Relaxed surfaces of CuPt3Ag2 (R-3m)

Miller indices refer to the conventional cell with roughly a = 2.8 Å, c = 41.5 Å. A slab's termination, or an adsorbate's site, needn't be the most stable one. Unless it was free, the lattice is the bulk crystal's, which may come from another functional.

A (0001) slab (2 Ag, 1 Cu and 3 Pt atoms), relaxed in RPBE with the first 2 atoms held:
6
Lattice="2.8131 0 0 -1.4065 2.4362 0 0 0 26.0023" pbc="T T F"
Pt 0 0 12.099
Cu 1.407 0.812 14.224
Pt 0 0 7.224
Ag 0 1.624 9.638
Pt 0 1.624 16.356
Ag 0 0 18.829

A (0001) slab with O added as an adsorbate (8 Ag, 4 Cu, 1 O and 12 Pt atoms), relaxed in RPBE with the first 16 atoms held:
25
Lattice="5.6262 0 0 -2.8131 4.8724 0 0 0 26.0023" pbc="T T F"
Ag 0 0 5.923
Ag 2.813 0 5.923
Ag -1.407 2.436 5.923
Ag 1.407 2.436 5.923
Pt 0 1.624 8.396
Pt 2.813 1.624 8.396
Pt -1.407 4.06 8.396
Pt 1.407 4.06 8.396
Cu 1.407 0.812 10.528
Cu 4.22 0.812 10.528
Cu 0 3.248 10.528
Cu 2.813 3.248 10.528
Pt 0 0 12.653
Pt 2.813 0 12.653
Pt -1.407 2.436 12.653
Pt 1.407 2.436 12.653
Ag 0 1.624 15.09
Ag 2.813 1.626 15.115
Ag -1.407 4.06 15.117
Ag 1.408 4.06 15.115
Pt 2.816 0.002 17.518
Pt 0.001 0.121 17.591
Pt -1.301 2.377 17.591
Pt 1.303 2.377 17.59
O 2.813 3.248 18.616

A (0001) slab with O added as an adsorbate (8 Ag, 4 Cu, 1 O and 12 Pt atoms), relaxed in RPBE with the first 16 atoms held:
25
Lattice="5.6262 0 0 -2.8131 4.8724 0 0 0 26.0023" pbc="T T F"
Ag 0 0 5.923
Ag 2.813 0 5.923
Ag -1.407 2.436 5.923
Ag 1.407 2.436 5.923
Pt 0 1.624 8.396
Pt 2.813 1.624 8.396
Pt -1.407 4.06 8.396
Pt 1.407 4.06 8.396
Cu 1.407 0.812 10.528
Cu 4.22 0.812 10.528
Cu 0 3.248 10.528
Cu 2.813 3.248 10.528
Pt 0 0 12.653
Pt 2.813 0 12.653
Pt -1.407 2.436 12.653
Pt 1.407 2.436 12.653
Ag 0 1.624 15.142
Ag 2.813 1.621 15.101
Ag -1.404 4.062 15.101
Ag 1.404 4.062 15.101
Pt 2.813 0 17.533
Pt 1.513 2.498 17.615
Pt 4.113 2.498 17.615
Pt 2.813 4.749 17.615
O 0 1.624 18.635

A (0001) slab with OH added as an adsorbate (8 Ag, 4 Cu, 1 H, 1 O and 12 Pt atoms), relaxed in RPBE with the first 16 atoms held:
26
Lattice="5.6262 0 0 -2.8131 4.8724 0 0 0 26.0023" pbc="T T F"
Pt 0 0 5.974
Pt 2.813 0 5.974
Pt -1.407 2.436 5.974
Pt 1.407 2.436 5.974
Ag 0 1.624 8.388
Ag 2.813 1.624 8.388
Ag -1.407 4.06 8.388
Ag 1.407 4.06 8.388
Pt 0 0 10.849
Pt 2.813 0 10.849
Pt -1.407 2.436 10.849
Pt 1.407 2.436 10.849
Cu 1.407 0.812 12.974
Cu 4.22 0.812 12.974
Cu 0 3.248 12.974
Cu 2.813 3.248 12.974
Pt 0 1.634 15.094
Pt -1.399 4.057 15.094
Pt 1.399 4.057 15.094
Pt 2.813 1.625 15.153
Ag 0 0.002 17.451
Ag 2.813 0.033 17.58
Ag 1.434 2.422 17.58
Ag 4.192 2.422 17.58
O 0 3.251 19.211
H 0 3.255 20.182

A (0001) slab with OH added as an adsorbate (8 Ag, 4 Cu, 1 H, 1 O and 12 Pt atoms), relaxed in RPBE with the first 16 atoms held:
26
Lattice="5.6262 0 0 -2.8131 4.8724 0 0 0 26.0023" pbc="T T F"
Pt 0 0 5.974
Pt 2.813 0 5.974
Pt -1.407 2.436 5.974
Pt 1.407 2.436 5.974
Ag 0 1.624 8.388
Ag 2.813 1.624 8.388
Ag -1.407 4.06 8.388
Ag 1.407 4.06 8.388
Pt 0 0 10.849
Pt 2.813 0 10.849
Pt -1.407 2.436 10.849
Pt 1.407 2.436 10.849
Cu 1.407 0.812 12.974
Cu 4.22 0.812 12.974
Cu 0 3.248 12.974
Cu 2.813 3.248 12.974
Pt 0 1.624 15.095
Pt 2.813 1.629 15.112
Pt -1.411 4.058 15.112
Pt 1.411 4.058 15.112
Ag 2.813 0 17.506
Ag 1.43 2.45 17.567
Ag 4.197 2.45 17.567
Ag 2.813 4.845 17.568
O 0 1.628 19.224
H 0 1.649 20.194

A (0001) slab with OH added as an adsorbate (8 Ag, 4 Cu, 1 H, 1 O and 12 Pt atoms), relaxed in RPBE with the first 16 atoms held:
26
Lattice="5.6262 0 0 -2.8131 4.8724 0 0 0 26.0023" pbc="T T F"
Ag 0 0 5.923
Ag 2.813 0 5.923
Ag -1.407 2.436 5.923
Ag 1.407 2.436 5.923
Pt 0 1.624 8.396
Pt 2.813 1.624 8.396
Pt -1.407 4.06 8.396
Pt 1.407 4.06 8.396
Cu 1.407 0.812 10.528
Cu 4.22 0.812 10.528
Cu 0 3.248 10.528
Cu 2.813 3.248 10.528
Pt 0 0 12.653
Pt 2.813 0 12.653
Pt -1.407 2.436 12.653
Pt 1.407 2.436 12.653
Ag 0 1.614 15.122
Ag 2.813 1.62 15.086
Ag -1.418 4.064 15.126
Ag 1.418 4.064 15.126
Pt 1.412 2.423 17.508
Pt 4.214 2.423 17.508
Pt 0 4.86 17.503
Pt 2.813 4.857 17.683
O 0 0.003 19.683
H 0 0.943 19.951
